Relaxed structures: Pm-3m TiRe(100) on P-4m2 AlInP2(100) [zincblende (110)]

12 cells of TiRe(100) on 5 of AlInP2(100), with [01-3] along [02-1]; the film is strained by +2.1% and −3.2% in the plane and +1.0% along its normal. The learned potential PET-MAD placed the film on the substrate, for up to three pairs of terminations. DFT then relaxed up to 6 Å on each side of the interface, with the rest of the substrate held and the rest of the film rigid, and the same atoms of each slab alone.

The strained slab of Pm-3m TiRe(100) alone (48 Re and 48 Ti atoms), relaxed in r2SCAN+rVV10:
96
Lattice="-7.9992 5.688 0 -3.9996 -11.3759 0 0 0 24" pbc="T T F"
Re -4.992 -9.372 6.654
Re -4.71 -6.808 6.655
Re -6.996 -5.588 6.657
Re -10.708 -4.908 6.657
Re -2.992 -3.687 6.654
Re -6.714 -3.019 6.655
Re -8.991 -1.787 6.655
Re -2.709 -1.123 6.655
Re -4.994 0.105 6.657
Re -8.706 0.781 6.657
Re -4.71 2.673 6.655
Re -6.99 3.897 6.656
Ti -3.303 -8.536 8.209
Ti -6.399 -7.646 8.209
Ti -9.303 -6.641 8.209
Ti -2.399 -5.75 8.207
Ti -5.303 -4.744 8.207
Ti -8.399 -3.853 8.209
Ti -1.303 -2.848 8.208
Ti -4.4 -1.958 8.208
Ti -7.302 -0.953 8.208
Ti -0.399 -0.061 8.207
Ti -3.304 0.942 8.207
Ti -6.399 1.834 8.208
Re -5.327 -9.508 9.713
Re -4.375 -6.673 9.713
Re -7.326 -5.715 9.712
Re -10.376 -4.778 9.713
Re -3.328 -3.82 9.712
Re -6.375 -2.883 9.714
Re -9.326 -1.923 9.714
Re -2.375 -0.986 9.712
Re -5.326 -0.029 9.713
Re -8.375 0.91 9.712
Re -4.375 2.805 9.713
Re -7.326 3.765 9.714
Ti -3.345 -8.561 11.285
Ti -6.356 -7.62 11.285
Ti -9.345 -6.665 11.286
Ti -2.357 -5.724 11.285
Ti -5.345 -4.77 11.285
Ti -8.356 -3.829 11.286
Ti -1.346 -2.873 11.285
Ti -4.356 -1.933 11.285
Ti -7.345 -0.977 11.286
Ti -0.357 -0.036 11.285
Ti -3.345 0.918 11.285
Ti -6.356 1.859 11.285
Re -5.351 -9.512 12.838
Re -4.351 -6.668 12.838
Re -7.35 -5.72 12.838
Re -10.35 -4.772 12.838
Re -3.351 -3.824 12.838
Re -6.35 -2.876 12.838
Re -9.35 -1.928 12.838
Re -2.351 -0.98 12.838
Re -5.351 -0.032 12.838
Re -8.35 0.916 12.838
Re -4.351 2.812 12.838
Re -7.35 3.76 12.838
Ti -3.349 -8.561 14.377
Ti -6.349 -7.613 14.377
Ti -9.349 -6.665 14.377
Ti -2.349 -5.717 14.377
Ti -5.349 -4.769 14.377
Ti -8.349 -3.821 14.377
Ti -1.349 -2.873 14.377
Ti -4.349 -1.925 14.377
Ti -7.349 -0.977 14.377
Ti -0.349 -0.029 14.377
Ti -3.349 0.919 14.377
Ti -6.349 1.867 14.377
Re -5.351 -9.512 16.016
Re -4.351 -6.668 16.016
Re -7.351 -5.72 16.016
Re -10.35 -4.772 16.016
Re -3.351 -3.824 16.016
Re -6.351 -2.876 16.016
Re -9.35 -1.928 16.016
Re -2.351 -0.98 16.016
Re -5.351 -0.032 16.016
Re -8.35 0.916 16.016
Re -4.351 2.812 16.016
Re -7.351 3.76 16.016
Ti -3.348 -8.563 17.401
Ti -6.348 -7.615 17.401
Ti -9.347 -6.667 17.401
Ti -2.348 -5.719 17.401
Ti -5.348 -4.771 17.401
Ti -8.347 -3.823 17.401
Ti -1.348 -2.876 17.401
Ti -4.348 -1.927 17.401
Ti -7.347 -0.98 17.401
Ti -0.348 -0.031 17.401
Ti -3.348 0.916 17.401
Ti -6.348 1.865 17.401

The interface (25 Al, 25 In, 50 P, 48 Re and 48 Ti atoms), relaxed in r2SCAN+rVV10:
196
Lattice="-7.9992 5.688 0 -3.9996 -11.3759 0 0 0 44.8" pbc="T T F"
P -4.002 -9.929 7.102
P -8.002 -4.241 7.102
P -4.002 -4.241 7.102
P -8.002 1.447 7.102
P -4.002 1.447 7.102
Al -6.002 -8.902 7.776
Al -10.001 -3.214 7.776
Al -6.002 -3.214 7.776
Al -2.002 -3.214 7.776
Al -6.002 2.474 7.776
In -3.998 -11.355 9.227
In -7.998 -5.667 9.227
In -3.998 -5.667 9.227
In -7.998 0.021 9.227
In -3.998 0.021 9.227
P -5.999 -7.213 9.394
P -9.999 -1.525 9.394
P -5.999 -1.525 9.394
P -2 -1.525 9.394
P -5.999 4.163 9.394
P -3.999 -9.85 11.314
P -7.998 -4.162 11.314
P -3.999 -4.162 11.314
P -7.998 1.526 11.314
P -3.999 1.526 11.314
Al -5.998 -8.547 11.371
Al -9.998 -2.859 11.371
Al -5.998 -2.859 11.371
Al -1.998 -2.859 11.371
Al -5.998 2.829 11.371
P -5.999 -7.238 13.343
In -7.999 -5.688 13.343
In -4 -5.688 13.343
P -9.999 -1.55 13.343
P -5.999 -1.55 13.343
P -2 -1.55 13.343
In -7.999 0 13.343
In -4 0 13.343
In 0 0 13.343
P -5.999 4.138 13.343
P -4 -9.826 15.343
Al -5.999 -8.532 15.343
P -7.999 -4.138 15.343
P -4 -4.138 15.343
Al -9.999 -2.844 15.343
Al -5.999 -2.844 15.343
Al -2 -2.844 15.343
P -7.999 1.55 15.343
P -4 1.55 15.343
Al -5.999 2.844 15.343
P -5.999 -7.238 17.343
In -7.999 -5.688 17.343
In -4 -5.688 17.343
P -9.999 -1.55 17.343
P -5.999 -1.55 17.343
P -2 -1.55 17.343
In -7.999 0 17.343
In -4 0 17.343
In 0 0 17.343
P -5.999 4.138 17.343
P -4 -9.826 19.342
Al -5.999 -8.532 19.342
P -7.999 -4.138 19.342
P -4 -4.138 19.342
Al -9.999 -2.844 19.342
Al -5.999 -2.844 19.342
Al -2 -2.844 19.342
P -7.999 1.55 19.342
P -4 1.55 19.342
Al -5.999 2.844 19.342
In -7.888 -5.913 21.153
P -1.969 -1.307 21.19
In -4.068 -5.85 21.281
In -8.03 -0.059 21.254
In -11.897 -5.566 21.408
P -9.984 -1.615 21.39
P -6.035 -1.581 21.412
In -4.089 0.045 21.353
P -6.014 4.112 21.378
P -5.97 -7.491 21.504
P -3.884 -3.953 22.983
P -8.185 1.667 23.064
P -7.951 -4.431 23.181
Al -2.031 -2.49 23.167
Al -6.032 -3.083 23.313
Al -9.829 -2.905 23.389
Al -6.172 2.822 23.396
P -4.221 1.381 23.501
P -3.848 -9.881 23.582
Al -6.106 -9.116 24.351
In -7.248 -6.14 24.995
In -8.216 0.479 25.232
In -10.267 -5.381 25.312
In -3.21 -4.392 25.291
In -5.111 -0.203 25.325
P -2.299 -1.467 25.505
P -7.054 3.425 25.744
P -6.073 -3.244 25.789
P -9.225 -2.36 25.758
P -4.321 -7.153 26.006
Re -6.439 -8.158 26.742
Re -2.241 -6.238 26.936
Re -8.216 -4.214 26.921
Re -1.156 -3.151 26.895
Re -4.144 -2.281 26.89
Re -7.207 -1.445 26.858
Re -0.442 -0.422 26.915
Re -2.819 0.685 26.857
Re -3.228 -9.031 26.976
Re -8.988 -7.289 26.955
Re -5.281 -5.204 26.954
Re -6.273 1.604 27.077
Ti -7.178 -6.136 28.54
Ti -10.187 -5.226 28.481
Ti -3.221 -4.232 28.478
Ti -6.212 -3.268 28.525
Ti -9.208 -2.361 28.511
Ti -2.203 -1.396 28.544
Ti -5.156 -0.425 28.453
Ti -8.226 0.497 28.468
Ti -7.227 3.382 28.55
Ti -5.179 -9.897 28.592
Ti -4.227 -7.12 28.563
Ti -4.18 2.355 28.589
Re -2.207 -6.136 30.046
Re -8.203 -4.247 30.046
Re -1.212 -3.302 30.048
Re -4.205 -2.333 30.032
Re -7.191 -1.387 30.032
Re -3.179 -9.006 30.065
Re -6.2 -8.037 30.097
Re -9.183 -7.093 30.057
Re -5.2 -5.186 30.05
Re -0.205 -0.45 30.063
Re -3.185 0.495 30.074
Re -6.208 1.448 30.054
Ti -5.186 -9.934 31.635
Ti -4.191 -7.088 31.622
Ti -7.194 -6.13 31.618
Ti -10.191 -5.201 31.606
Ti -3.198 -4.246 31.594
Ti -6.191 -3.29 31.602
Ti -9.191 -2.348 31.604
Ti -2.207 -1.406 31.62
Ti -5.205 -0.45 31.597
Ti -8.2 0.492 31.591
Ti -4.205 2.387 31.635
Ti -7.203 3.34 31.619
Re -3.195 -8.985 33.172
Re -6.195 -8.037 33.172
Re -9.195 -7.089 33.172
Re -2.195 -6.141 33.172
Re -5.195 -5.193 33.172
Re -8.195 -4.245 33.172
Re -1.195 -3.297 33.172
Re -4.195 -2.349 33.172
Re -7.195 -1.401 33.172
Re -0.196 -0.453 33.172
Re -3.195 0.495 33.172
Re -6.195 1.443 33.172
Ti -5.194 -9.929 34.711
Ti -4.194 -7.085 34.711
Ti -7.193 -6.137 34.711
Ti -10.193 -5.189 34.711
Ti -3.194 -4.241 34.711
Ti -6.193 -3.293 34.711
Ti -9.193 -2.345 34.711
Ti -2.194 -1.397 34.711
Ti -5.194 -0.449 34.711
Ti -8.193 0.499 34.711
Ti -4.194 2.395 34.711
Ti -7.193 3.343 34.711
Re -3.196 -8.985 36.35
Re -6.195 -8.037 36.35
Re -9.195 -7.089 36.35
Re -2.196 -6.141 36.35
Re -5.195 -5.193 36.35
Re -8.195 -4.245 36.35
Re -1.196 -3.297 36.35
Re -4.195 -2.349 36.35
Re -7.195 -1.401 36.35
Re -0.196 -0.453 36.35
Re -3.196 0.495 36.35
Re -6.195 1.443 36.35
Ti -5.192 -9.932 37.736
Ti -4.192 -7.088 37.736
Ti -7.192 -6.14 37.736
Ti -10.192 -5.192 37.736
Ti -3.192 -4.244 37.736
Ti -6.192 -3.296 37.736
Ti -9.192 -2.348 37.736
Ti -2.192 -1.4 37.736
Ti -5.192 -0.452 37.736
Ti -8.192 0.496 37.736
Ti -4.192 2.392 37.736
Ti -7.192 3.34 37.736
